Relaxed surfaces of Sr2Mg7 (R-3m)

Miller indices refer to the conventional cell with roughly a = 6.3 Å, c = 45.0 Å. A slab's termination, or an adsorbate's site, needn't be the most stable one. Unless it was free, the lattice is the bulk crystal's, which may come from another functional.

A (10-11) slab (56 Mg and 16 Sr atoms), relaxed in r2SCAN:
72
Lattice="12.635 0 0 -3.1588 15.2519 0 0 0 26.2637" pbc="T T F"
Mg 0.001 7.111 7.947
Mg 0.003 2.503 8.342
Mg 6.317 2.489 8.331
Sr 3.101 4.776 8.272
Sr 9.537 4.782 8.273
Sr 3.156 0.45 8.394
Sr 9.481 0.462 8.401
Mg -0.004 9.957 9.268
Mg 6.323 10.012 9.409
Mg -1.545 12.614 9.844
Mg 1.547 12.616 9.839
Mg 4.761 12.645 9.841
Mg 7.877 12.645 9.844
Mg 6.321 5.063 9.957
Mg 0.002 5.011 10.074
Mg 6.311 0.002 10.302
Mg -3.155 15.248 10.314
Mg 1.596 7.602 10.507
Mg 4.774 7.59 10.497
Mg 7.866 7.587 10.495
Mg 11.041 7.598 10.511
Mg 3.179 10.202 10.859
Mg 9.457 10.198 10.853
Mg 1.623 2.616 11.013
Mg 4.704 2.644 10.988
Mg 7.932 2.641 10.993
Mg 11.012 2.613 11.014
Mg 3.157 5.246 11.714
Mg 9.476 5.241 11.721
Sr 0.003 14.768 12.304
Sr 6.315 14.752 12.317
Mg 3.155 12.91 12.498
Mg 9.482 12.9 12.501
Sr 0.001 10.361 12.748
Sr 6.319 10.389 12.79
Mg 3.184 7.951 13.134
Mg 9.451 7.955 13.13
Sr -0.001 5.545 13.516
Sr 6.316 5.517 13.474
Mg 3.153 3.006 13.763
Mg 9.481 2.996 13.766
Sr 6.32 1.154 13.947
Sr -0.003 1.138 13.96
Mg 3.159 10.665 14.543
Mg 9.478 10.66 14.55
Mg 1.623 13.293 15.25
Mg -1.623 13.29 15.251
Mg 4.703 13.265 15.271
Mg 7.931 13.262 15.276
Mg 3.178 5.708 15.411
Mg 9.456 5.704 15.404
Mg -1.596 8.304 15.756
Mg 1.594 8.308 15.753
Mg 4.769 8.319 15.769
Mg 7.861 8.316 15.766
Mg 3.155 0.658 15.95
Mg 9.482 0.652 15.962
Mg -0.002 10.895 16.19
Mg 6.314 10.843 16.306
Mg 1.545 3.293 16.42
Mg 4.758 3.262 16.42
Mg 7.874 3.262 16.423
Mg 11.088 3.29 16.425
Mg 6.312 5.895 16.855
Mg 0.004 5.95 16.996
Sr 0.002 0.204 17.87
Sr 6.313 0.192 17.863
Mg -0.003 13.403 17.922
Mg 6.318 13.417 17.933
Sr 3.098 11.124 17.99
Sr 9.534 11.13 17.991
Mg -0.001 8.795 18.317

A (10-11) slab (28 Mg and 8 Sr atoms), relaxed in r2SCAN with the first 12 atoms held:
36
Lattice="6.3175 0 0 -3.1588 15.2519 0 0 0 25.9709" pbc="T T F"
Mg 1.584 2.679 11.014
Mg 4.734 2.679 11.014
Mg 3.159 10.207 11.024
Mg 3.159 5.268 11.618
Sr 0 14.758 12.312
Mg 3.159 12.901 12.541
Sr 0 10.385 12.839
Mg 3.159 7.953 13.132
Sr 0 5.522 13.425
Mg 3.159 3.006 13.722
Sr 0 1.148 13.951
Mg 3.159 10.638 14.645
Mg -0.001 7.199 7.902
Sr 3.159 4.837 8.192
Mg 0.001 2.503 8.317
Sr 3.16 0.466 8.416
Mg 0 9.997 9.319
Mg -1.556 12.621 9.882
Mg 1.557 12.621 9.881
Mg 0.001 5.055 9.958
Mg -0.002 0.009 10.321
Mg 1.589 7.633 10.475
Mg 4.729 7.633 10.476
Mg -1.612 13.268 15.285
Mg 1.613 13.268 15.287
Mg 3.161 5.711 15.413
Mg -1.557 8.305 15.789
Mg 1.554 8.305 15.787
Mg 3.16 0.649 15.951
Mg -0.002 10.835 16.336
Mg 1.558 3.266 16.39
Mg 4.757 3.264 16.391
Mg -0.005 5.884 16.827
Sr 0 0.221 17.875
Mg -0.001 13.434 17.946
Sr 3.157 11.2 18.025

A (0001) slab (14 Mg and 4 Sr atoms), relaxed in r2SCAN with the first 7 atoms held:
18
Lattice="6.3175 0 0 -3.1588 5.4711 0 0 0 28.0495" pbc="T T F"
Sr 0 0 11.006
Mg 3.159 0.005 12.877
Mg 1.584 2.733 12.877
Mg 4.734 2.733 12.877
Sr 0 0 15.411
Mg 3.159 1.824 15.375
Mg 0 3.647 15.37
Mg 0 1.841 7.718
Mg -1.565 4.551 7.718
Mg 1.565 4.551 7.718
Sr 3.159 1.824 9.571
Mg 0 3.647 10.344
Mg -1.576 2.737 17.838
Mg 1.576 2.737 17.838
Mg 0 5.468 17.838
Sr 0 0 19.857
Mg 3.159 1.824 20.344
Mg 0 3.647 20.347

A (01-12) slab (42 Mg and 12 Sr atoms), relaxed in r2SCAN with the first 22 atoms held:
54
Lattice="6.3175 0 0 0 15.5756 0 0 0 30.6072" pbc="T T F"
Mg 1.575 1.021 12.159
Mg 4.743 1.021 12.159
Sr 0 13.17 12.269
Mg 3.159 8.495 13.019
Mg 1.579 5.866 13.324
Mg 4.738 5.866 13.324
Mg 0 3.237 13.628
Sr 3.159 14.137 14.378
Mg 1.584 10.711 14.488
Mg 4.734 10.711 14.488
Mg 0 0.383 14.811
Mg 0 8.073 14.793
Sr 3.159 2.844 15.41
Mg 0 5.225 15.983
Mg 0 13.013 15.983
Sr 3.159 7.606 16.557
Mg 0 2.378 17.173
Mg 0 10.068 17.155
Mg 1.584 15.316 17.478
Mg 4.734 15.316 17.478
Sr 3.159 11.889 17.588
Mg 0 7.214 18.338
Mg 0 9.65 7.939
Mg 1.526 6.958 8.185
Mg 4.792 6.958 8.185
Mg 3.159 4.373 8.451
Sr 0 15.439 8.908
Mg 1.551 12.01 9.22
Mg 4.766 12.01 9.22
Mg 3.159 9.357 9.331
Mg 3.159 1.647 9.566
Sr 0 4.106 10.185
Mg 3.159 14.303 10.592
Mg 3.159 6.501 10.717
Sr 0 8.831 11.26
Mg 3.159 11.319 11.806
Mg 3.159 3.653 11.896
Mg 1.565 4.578 18.655
Mg 4.752 4.578 18.655
Mg 3.159 1.968 18.941
Sr 0 12.836 19.755
Mg 1.543 9.43 19.882
Mg 4.774 9.43 19.882
Mg 3.159 6.798 20.011
Mg 3.159 14.67 20.063
Sr 0 1.576 20.657
Mg 3.159 4.026 21.302
Mg 3.159 11.688 21.418
Sr 0 6.349 21.741
Mg 3.159 1.178 22.278
Mg 3.159 8.666 22.439
Mg 1.561 14.1 22.67
Mg 4.756 14.1 22.67
Sr 0 10.625 23.073

A (10-10) slab (84 Mg and 24 Sr atoms), relaxed in r2SCAN with the first 48 atoms held:
108
Lattice="6.3175 0 0 0 45.4276 0 0 0 26.3476" pbc="T T F"
Mg 3.159 17.731 11.347
Mg 0 0 11.353
Mg 0 5.082 11.353
Mg 0 10.056 11.353
Sr 0 15.86 11.353
Sr 0 20.265 11.353
Mg 3.159 22.714 11.353
Sr 0 25.163 11.353
Mg 3.159 27.696 11.358
Sr 0 29.568 11.353
Mg 0 35.372 11.353
Mg 0 40.346 11.353
Mg 1.584 2.589 12.267
Mg 4.734 2.589 12.267
Mg 1.579 7.571 12.265
Mg 4.738 7.571 12.265
Mg 1.575 12.554 12.262
Mg 4.743 12.554 12.262
Mg 3.159 5.086 13.176
Mg 3.159 10.061 13.176
Mg 3.159 15.143 13.176
Mg 3.159 20.224 13.176
Mg 3.159 25.199 13.176
Sr 3.159 31.002 13.176
Mg 0 32.874 13.171
Sr 3.159 35.407 13.176
Mg 0 37.856 13.176
Sr 3.159 40.305 13.176
Mg 0 42.839 13.182
Sr 3.159 44.711 13.176
Mg 1.575 17.731 14.091
Mg 4.743 17.731 14.091
Mg 1.579 22.714 14.088
Mg 4.738 22.714 14.088
Mg 1.584 27.696 14.086
Mg 4.734 27.696 14.086
Sr 0 0.717 15
Mg 3.159 2.589 14.995
Sr 0 5.122 15
Mg 3.159 7.571 15
Sr 0 10.02 15
Mg 3.159 12.554 15.005
Sr 0 14.426 15
Mg 0 20.229 15
Mg 0 25.203 15
Mg 0 30.285 15
Mg 0 35.367 15
Mg 0 40.341 15
Sr 0 31.018 7.568
Sr 0 44.669 7.565
Mg 3.159 33.043 7.722
Mg 3.159 37.866 7.805
Mg 3.159 42.828 7.755
Mg 0 15.14 7.944
Mg 0 20.211 7.938
Mg 0 25.26 7.936
Sr 0 35.464 7.867
Sr 0 40.284 7.879
Mg 1.574 17.667 8.656
Mg 4.743 17.667 8.656
Mg 1.561 27.804 8.662
Mg 4.757 27.804 8.662
Mg 1.52 22.736 8.785
Mg 4.798 22.736 8.785
Sr 3.159 14.378 9.425
Mg 3.159 20.216 9.365
Mg 3.159 25.257 9.358
Mg 3.159 30.329 9.433
Sr 3.159 0.742 9.478
Mg 0 2.605 9.499
Mg 0 7.571 9.586
Mg 0 12.478 9.55
Mg 3.159 40.362 9.605
Sr 3.159 5.158 9.68
Sr 3.159 9.94 9.69
Mg 3.159 35.4 9.65
Mg 1.545 32.868 10.388
Mg 4.772 32.868 10.388
Mg 1.558 37.876 10.449
Mg 4.76 37.876 10.449
Mg 1.553 42.877 10.382
Mg 4.764 42.877 10.382
Mg 1.639 37.849 15.725
Mg 4.679 37.849 15.725
Mg 1.594 32.815 15.837
Mg 4.723 32.815 15.837
Mg 1.595 42.89 15.858
Mg 4.723 42.89 15.858
Mg 3.159 35.341 16.579
Mg 3.159 40.354 16.577
Sr 3.159 20.32 16.666
Sr 3.159 25.142 16.675
Mg 3.159 0.008 16.771
Mg 0 17.793 16.769
Mg 0 22.711 16.762
Mg 0 27.628 16.788
Sr 3.159 29.594 16.921
Mg 3.159 5.05 16.968
Mg 3.159 10.057 16.971
Sr 3.159 15.884 17.019
Mg 1.514 7.545 17.552
Mg 4.803 7.545 17.552
Mg 1.575 2.496 17.693
Mg 4.742 2.496 17.693
Mg 1.565 12.6 17.67
Mg 4.753 12.6 17.67
Mg 0 5.024 18.421
Mg 0 10.07 18.415

A (10-14) slab (42 Mg and 12 Sr atoms), relaxed in r2SCAN with the first 18 atoms held:
54
Lattice="6.3175 0 0 0 16.8081 0 0 0 29.2957" pbc="T T F"
Sr 3.159 12.205 12.629
Mg 3.159 15.972 12.833
Mg 0 7.481 12.88
Mg 1.579 4.842 13.139
Mg 4.738 4.842 13.139
Mg 3.159 2.204 13.398
Mg 0 10.521 13.446
Sr 0 14.288 13.65
Sr 3.159 8.236 14.541
Mg 0 2.999 15.039
Mg 1.575 0.354 15.304
Mg 4.743 0.354 15.304
Mg 0 6.03 15.604
Mg 3.159 14.434 15.604
Mg 1.575 11.705 15.903
Mg 4.743 11.705 15.903
Mg 0 9.06 16.168
Sr 3.159 3.823 16.667
Sr 0 9.642 7.576
Mg 0 13.542 8.041
Mg 3.159 5.267 8.145
Mg 1.515 2.658 8.391
Mg 4.803 2.658 8.391
Mg 3.159 8.233 8.522
Sr 3.159 11.905 8.647
Mg 0 16.71 8.613
Sr 0 5.876 9.742
Mg 3.159 0.583 9.989
Mg 1.589 14.771 10.402
Mg 4.729 14.771 10.402
Mg 3.159 3.66 10.75
Mg 0 11.997 10.653
Mg 1.567 9.319 10.919
Mg 4.751 9.319 10.919
Mg 3.159 6.71 11.247
Sr 0 1.463 11.742
Sr 0 14.584 17.613
Mg 0 1.524 17.784
Mg 3.159 9.825 17.783
Mg 1.576 7.206 18.052
Mg 4.742 7.206 18.052
Mg 0 4.553 18.295
Mg 3.159 12.889 18.328
Sr 3.159 16.706 18.703
Sr 0 10.576 19.397
Mg 3.159 5.33 19.931
Mg 1.551 2.766 20.292
Mg 4.767 2.766 20.292
Mg 0 -0.001 20.524
Mg 3.159 8.321 20.515
Mg 1.567 13.99 20.778
Mg 4.751 13.99 20.778
Mg 3.159 11.317 20.972
Sr 0 6.327 21.3

A (11-29) slab (56 Mg and 16 Sr atoms), relaxed in r2SCAN with the first 33 atoms held:
72
Lattice="10.9423 0 0 -1.8237 17.8633 0 0 0 26.0762" pbc="T T F"
Sr 1.824 3.85 11.302
Mg 4.562 1.428 11.644
Sr 5.471 16.303 11.642
Mg 10.033 1.423 11.652
Mg 9.119 4.458 11.682
Mg 2.733 7.487 11.72
Mg 8.204 7.492 11.713
Mg 3.647 10.441 11.7
Mg 7.295 10.445 11.703
Sr 0 10.475 11.722
Mg 2.736 13.389 11.682
Mg 8.207 13.389 11.682
Mg 1.824 16.338 11.664
Mg 9.119 16.334 11.661
Sr 5.471 5.066 12.062
Mg 1.818 0.588 12.986
Mg 5.471 12.552 13.021
Mg 0.005 6.652 13.055
Sr 7.295 2.174 13.979
Sr 0 14.628 14.32
Mg 3.647 14.658 14.339
Mg 7.295 14.662 14.342
Mg 2.738 17.611 14.329
Mg 8.209 17.616 14.321
Mg 3.647 2.782 14.36
Mg 2.733 5.817 14.39
Mg 8.204 5.812 14.398
Mg 1.824 8.77 14.38
Sr 5.471 8.8 14.399
Mg 9.119 8.765 14.378
Mg 2.736 11.714 14.36
Mg 8.207 11.714 14.36
Sr 0 3.39 14.74
Mg 0.013 9.937 7.985
Sr 7.248 5.583 8.556
Mg 5.58 0.1 9.029
Mg 10.045 3.06 9.048
Mg 2.802 9.155 9
Mg 9.145 12.138 9.049
Mg 8.995 0.075 9.054
Sr 1.818 0.182 9.135
Mg 4.524 3.094 9.051
Mg 3.716 6.144 9.13
Mg 8.252 9.166 9.057
Mg 1.825 12.109 9.064
Mg 2.831 15.035 9.076
Mg 8.124 15.039 9.071
Sr 5.487 12.223 9.197
Sr 0.086 6.679 9.278
Mg 7.275 2.286 10.301
Mg 5.51 8.37 10.298
Mg 0.007 14.248 10.346
Mg 5.49 4.952 15.736
Mg -0.005 10.852 15.687
Mg 5.432 16.734 15.737
Sr 1.74 0.57 16.751
Mg 9.045 1.099 16.903
Sr 0.006 7.054 16.917
Sr 5.456 12.909 16.857
Mg 8.244 4.14 16.987
Mg 2.72 4.169 16.992
Mg 3.706 7.135 16.996
Mg 7.247 7.119 17.026
Mg 2.729 10.075 17.025
Mg 8.202 10.082 17.02
Mg 1.755 12.995 16.984
Mg 9.165 13.023 16.974
Mg 2.69 15.948 16.979
Mg 8.147 15.955 17.034
Sr 5.516 1.656 17.485
Mg 5.468 9.429 18.017
Mg -0.008 15.209 18.079

A (01-15) slab (42 Mg and 12 Sr atoms), relaxed in r2SCAN with the first 18 atoms held:
54
Lattice="6.3175 0 0 3.1588 17.6761 0 0 0 28.5878" pbc="T T F"
Mg 1.584 5.31 12.44
Mg 4.734 5.31 12.44
Mg 6.318 14.065 12.387
Mg 6.318 10.991 12.665
Mg 6.318 7.917 12.943
Mg 4.734 16.672 12.89
Mg 7.901 16.672 12.89
Sr 6.318 2.297 13.816
Sr 3.159 13.089 13.928
Mg 3.159 6.981 14.508
Mg 3.159 3.903 14.777
Mg 3.159 0.742 15.008
Mg 4.738 9.58 15.008
Mg 7.897 9.58 15.008
Mg 6.318 15.257 15.24
Mg 6.318 12.179 15.509
Sr 6.318 6.071 16.088
Sr 3.159 16.863 16.201
Mg 1.631 8.098 7.935
Mg 4.686 8.098 7.935
Mg 3.159 16.745 7.919
Mg 3.159 13.778 8.083
Mg 1.595 1.662 8.329
Mg 4.723 1.662 8.329
Mg 3.159 10.726 8.377
Sr 3.159 4.996 8.905
Sr 6.318 15.894 9.341
Mg 6.318 9.87 9.773
Mg 6.318 6.703 10.101
Mg 6.318 3.559 10.294
Mg 4.728 12.4 10.388
Mg 7.907 12.4 10.388
Mg 6.318 0.377 10.649
Mg 3.159 14.995 10.875
Sr 3.159 8.878 11.42
Sr 3.159 2.023 11.491
Mg 3.159 11.274 17.036
Mg 1.591 2.481 17.149
Mg 4.726 2.481 17.149
Mg 3.159 8.205 17.33
Mg 3.159 5.148 17.565
Mg 4.764 13.836 17.61
Mg 7.871 13.836 17.61
Sr 6.318 10.174 18.473
Sr 6.318 17.102 18.571
Mg 6.318 4.228 19.144
Mg 6.318 1.108 19.48
Mg 1.579 6.823 19.658
Mg 4.738 6.823 19.658
Mg 3.159 15.539 19.728
Mg 3.159 12.433 19.879
Mg 3.159 9.466 20.136
Sr 3.159 3.254 20.455
Sr 6.318 13.691 20.93

A (01-18) slab (84 Mg and 24 Sr atoms), relaxed in r2SCAN:
108
Lattice="6.3175 0 0 0 42.0549 0 0 0 27.2198" pbc="T T F"
Mg 1.513 18.052 7.844
Mg 4.805 18.052 7.844
Mg 1.59 10.941 8.028
Mg 4.727 10.941 8.028
Sr 0 14.671 8.1
Sr 3.159 7.638 8.441
Mg 1.578 32.177 8.441
Mg 4.74 32.177 8.441
Sr 0 35.928 8.689
Sr 3.159 28.895 8.802
Mg 0 20.604 8.894
Mg 0 41.236 9.145
Mg 3.159 13.265 9.176
Mg 0 2.433 9.309
Mg 0 23.747 9.367
Mg 0 5.668 9.467
Mg 3.159 16.293 9.63
Mg 3.159 34.459 9.605
Mg 0 8.877 9.728
Mg 0 26.923 9.746
Mg 3.159 19.466 10.02
Mg 3.159 37.432 10.068
Mg 3.159 40.382 10.121
Mg 0 30.076 10.151
Sr 3.159 3.911 10.299
Mg 0 11.995 10.394
Sr 3.159 25.129 10.448
Mg 0 33.129 10.849
Mg 1.577 21.832 11.22
Mg 4.74 21.832 11.22
Mg 1.575 0.674 11.307
Mg 4.743 0.674 11.307
Sr 0 18.087 11.371
Mg 1.58 14.437 11.546
Mg 4.737 14.437 11.546
Sr 3.159 10.735 11.627
Mg 1.6 7.01 11.743
Mg 4.718 7.01 11.743
Sr 0 39.101 11.841
Mg 1.578 35.54 12.008
Mg 4.739 35.54 12.008
Mg 1.6 28.159 12.105
Mg 4.718 28.159 12.105
Sr 3.159 31.876 12.092
Sr 0 3.796 12.655
Mg 3.159 16.853 12.68
Mg 0 9.479 12.764
Sr 0 24.892 12.791
Mg 3.159 19.898 13.128
Mg 3.159 37.905 13.124
Mg 0 30.569 13.235
Mg 3.159 40.927 13.329
Mg 0 12.529 13.38
Mg 3.159 2.047 13.61
Mg 3.159 23.075 13.61
Mg 0 33.62 13.839
Mg 3.159 5.222 13.891
Mg 0 15.58 13.985
Mg 3.159 8.244 14.096
Mg 3.159 26.251 14.092
Sr 0 21.257 14.429
Mg 3.159 29.296 14.54
Mg 0 36.67 14.455
Sr 0 0.299 14.565
Sr 3.159 14.273 15.128
Mg 1.6 17.99 15.115
Mg 4.718 17.99 15.115
Mg 1.578 10.609 15.212
Mg 4.739 10.609 15.212
Sr 0 7.048 15.379
Mg 1.6 39.139 15.477
Mg 4.718 39.139 15.477
Sr 3.159 35.414 15.592
Mg 1.58 31.713 15.673
Mg 4.737 31.713 15.673
Sr 0 28.062 15.849
Mg 1.575 3.42 15.912
Mg 4.743 3.42 15.912
Mg 1.577 24.317 15.999
Mg 4.74 24.317 15.999
Mg 0 13.02 16.371
Sr 3.159 21.02 16.772
Mg 0 34.154 16.826
Sr 3.159 0.183 16.92
Mg 3.159 5.767 17.099
Mg 0 16.073 17.069
Mg 3.159 8.717 17.152
Mg 3.159 26.683 17.2
Mg 0 19.226 17.474
Mg 0 37.272 17.491
Mg 3.159 11.69 17.615
Mg 3.159 29.856 17.59
Mg 0 40.481 17.753
Mg 0 1.661 17.911
Mg 0 22.402 17.853
Mg 3.159 32.884 18.044
Mg 0 4.913 18.075
Mg 0 25.545 18.326
Sr 3.159 17.254 18.418
Sr 0 10.221 18.53
Mg 1.578 13.972 18.779
Mg 4.74 13.972 18.779
Sr 3.159 38.511 18.778
Sr 0 31.478 19.12
Mg 1.59 35.208 19.192
Mg 4.727 35.208 19.192
Mg 1.513 28.097 19.375
Mg 4.805 28.097 19.375

A (11-20) slab (56 Mg and 16 Sr atoms), relaxed in r2SCAN:
72
Lattice="10.9423 0 0 3.6474 15.1425 0 0 0 28.0442" pbc="T T F"
Mg 10.086 2.65 7.917
Mg 9.982 12.486 7.946
Mg 4.413 7.577 8.083
Sr 1.996 0.767 9.092
Sr 12.796 14.434 9.084
Mg 7.29 2.529 9.33
Mg 9.194 15.104 9.348
Mg 5.518 5.052 9.411
Mg 8.986 5.09 9.396
Sr 1.791 5.167 9.427
Mg 8.985 10.041 9.443
Sr 12.718 9.999 9.43
Mg 5.503 10.096 9.417
Mg 7.277 12.615 9.39
Mg 7.248 7.57 9.649
Mg 4.586 2.571 10.848
Mg 10.059 7.563 10.812
Mg 4.543 12.6 10.791
Mg 10.097 2.545 10.874
Mg 10.105 12.557 10.947
Mg 4.514 7.573 11.032
Sr 7.356 0.721 12.431
Mg 1.875 2.569 12.369
Mg 12.715 7.572 12.426
Mg 12.802 12.57 12.394
Sr 7.328 14.44 12.42
Mg 3.698 15.133 12.359
Mg 3.652 5.053 12.482
Sr 7.266 5.101 12.516
Mg 10.901 5.067 12.459
Sr 7.273 10.047 12.524
Mg 3.655 10.096 12.471
Mg 10.901 10.051 12.471
Mg 9.921 7.564 13.933
Mg 4.615 2.549 13.998
Mg 10.086 2.549 14.046
Mg 4.611 12.585 13.98
Mg 4.449 7.564 14.111
Mg 10.082 12.585 14.064
Sr 1.795 5.101 15.528
Sr 12.745 10.047 15.52
Sr 1.885 0.721 15.613
Mg 5.43 5.067 15.586
Mg 9.123 5.053 15.563
Mg 7.244 7.572 15.618
Mg 5.43 10.051 15.573
Mg 9.127 10.096 15.574
Mg 7.331 12.57 15.65
Sr 12.799 14.44 15.624
Mg 7.346 2.569 15.675
Mg 9.169 15.133 15.685
Mg 9.985 7.573 17.013
Mg 4.634 12.557 17.097
Mg 4.625 2.545 17.17
Mg 10.057 2.571 17.196
Mg 4.588 7.563 17.233
Mg 10.014 12.6 17.253
Mg 12.719 7.57 18.395
Mg 3.515 5.09 18.648
Mg 10.989 5.052 18.633
Sr 7.262 5.167 18.617
Mg 3.514 10.041 18.601
Sr 7.247 9.999 18.614
Mg 10.974 10.096 18.628
Mg 1.819 2.529 18.714
Mg 12.748 12.615 18.654
Mg 3.723 15.104 18.697
Sr 7.467 0.767 18.952
Sr 7.325 14.434 18.96
Mg 9.884 7.577 19.961
Mg 4.615 2.65 20.127
Mg 4.511 12.486 20.098

A (11-26) slab (56 Mg and 16 Sr atoms), relaxed in r2SCAN with the first 26 atoms held:
72
Lattice="10.9423 0 0 3.6474 16.4075 0 0 0 27.0524" pbc="T T F"
Mg 4.562 6.111 11.537
Mg 10.033 6.115 11.529
Sr 1.824 3.167 12.015
Mg 5.471 3.2 12.029
Mg 9.119 3.204 12.03
Mg 5.476 11.499 12.069
Mg 4.559 0.298 12.529
Mg 10.03 0.298 12.529
Mg 7.29 5.505 12.99
Mg 3.647 13.8 13.029
Mg 7.295 13.804 13.03
Sr 10.942 13.837 13.044
Mg 2.733 10.889 13.53
Mg 8.204 10.893 13.522
Sr 1.824 7.232 13.711
Mg 9.119 7.894 13.987
Mg 5.471 16.098 13.987
Sr 5.471 8.556 14.263
Mg 4.562 4.898 14.444
Mg 10.033 4.895 14.452
Mg 3.647 1.988 14.946
Sr 7.295 1.95 14.93
Mg 10.942 1.983 14.944
Mg 10.948 10.283 14.984
Mg 8.207 15.489 15.445
Mg 13.678 15.489 15.445
Sr 12.758 9.687 7.788
Mg 13.752 13.269 7.877
Sr 5.59 11.027 8.32
Mg 9.207 10.271 8.365
Mg 1.832 1.948 8.552
Mg 4.601 7.337 8.678
Mg 10.022 7.296 8.701
Mg 3.593 4.394 9.173
Mg 10.994 4.38 9.156
Mg 10.956 12.642 9.195
Sr 7.291 4.471 9.252
Mg 4.573 1.482 9.631
Mg 10.03 1.472 9.63
Mg 1.822 6.748 10.06
Mg 12.639 15.021 10.132
Mg 9.193 14.992 10.152
Sr 5.434 15.101 10.227
Mg 2.791 12.099 10.613
Mg 8.204 12.124 10.596
Sr 7.294 8.475 10.792
Mg 3.674 9.15 10.998
Mg 7.29 0.942 11.095
Sr 10.983 9.772 11.321
Mg 9.086 12.621 15.849
Sr 5.472 12.66 15.838
Mg 12.778 12.581 15.916
Mg 1.812 4.277 15.993
Mg 8.227 9.695 16.39
Mg 2.667 9.629 16.46
Sr 7.275 6.09 16.714
Mg 3.683 6.673 16.841
Mg 10.927 14.868 16.87
Mg 10.011 3.652 17.345
Mg 4.518 3.681 17.394
Sr 11.022 7.253 17.383
Sr 1.81 0.598 17.694
Mg 5.489 0.775 17.835
Mg 9.074 0.759 17.828
Mg 5.411 9.113 17.814
Mg 8.126 14.316 18.26
Mg 13.705 14.33 18.272
Mg 7.298 3.112 18.541
Mg 3.714 11.512 18.606
Sr 10.814 11.479 18.646
Mg 7.014 11.552 18.789
Mg 8.197 8.731 19.202

A (11-23) slab (56 Mg and 16 Sr atoms), relaxed in r2SCAN with the first 25 atoms held:
72
Lattice="10.9423 0 0 -1.8237 15.4685 0 0 0 28.7818" pbc="T T F"
Mg 0.005 15.422 12.334
Mg 0 2.394 12.843
Mg 3.647 2.399 12.844
Mg -0.909 10.031 12.827
Mg 4.562 10.033 12.818
Sr 7.295 2.434 12.851
Mg 1.824 4.832 13.351
Sr 7.295 7.229 13.851
Mg 0 7.264 13.859
Mg 3.647 7.269 13.86
Mg 2.733 15.101 13.875
Mg 8.204 15.099 13.884
Mg 1.818 9.709 14.369
Sr 7.295 11.541 14.751
Mg 4.559 4.509 14.897
Mg 10.03 4.509 14.897
Mg 3.647 12.243 14.897
Sr 0 12.945 15.044
Mg 5.476 14.777 15.426
Mg 5.471 1.749 15.935
Sr 1.824 1.789 15.943
Mg 9.119 1.754 15.936
Mg -0.909 9.388 15.91
Mg 4.562 9.386 15.919
Mg 7.295 4.187 16.443
Mg 10.077 0.868 7.905
Sr 7.267 12.83 8.457
Sr 0.102 14.234 8.721
Mg 3.732 13.517 8.905
Mg 7.285 0.561 9.266
Mg 9.007 3.053 9.808
Mg -0.888 10.702 9.787
Mg 4.549 10.68 9.826
Sr 1.765 3.004 9.912
Mg 5.542 3.014 9.926
Mg 4.526 0.282 10.748
Mg 7.279 5.406 10.704
Mg 10.084 0.252 10.807
Mg 5.54 7.908 10.816
Mg 9.029 7.909 10.829
Sr 1.817 7.985 10.888
Mg 7.289 10.398 11.271
Sr 1.818 12.212 11.642
Mg 4.418 5.196 11.726
Mg 10.129 5.173 11.735
Mg 9.14 12.918 11.738
Sr 5.504 13.616 11.919
Sr 1.816 6.578 16.892
Mg 5.48 6.64 16.915
Mg 9.1 6.66 16.93
Mg 2.779 14.43 16.955
Mg 8.171 14.441 16.994
Mg 7.277 9.085 17.545
Mg 4.534 3.889 17.892
Mg 10.034 3.909 17.877
Sr 1.811 10.966 17.913
Mg 9.155 11.586 17.909
Sr 5.575 12.241 18.339
Mg -0.03 14.128 18.422
Mg 0.013 1.121 18.949
Sr 7.235 1.193 18.947
Mg 3.516 1.153 18.995
Mg 4.55 8.709 18.995
Mg -0.969 8.778 19.042
Mg 1.782 3.607 19.41
Sr 7.255 5.917 19.889
Mg 2.766 13.942 19.914
Mg -0.016 6.02 19.974
Mg 3.612 5.971 19.998
Mg 1.823 8.395 20.27
Mg 4.809 3.259 20.808
Mg 9.728 3.295 20.774
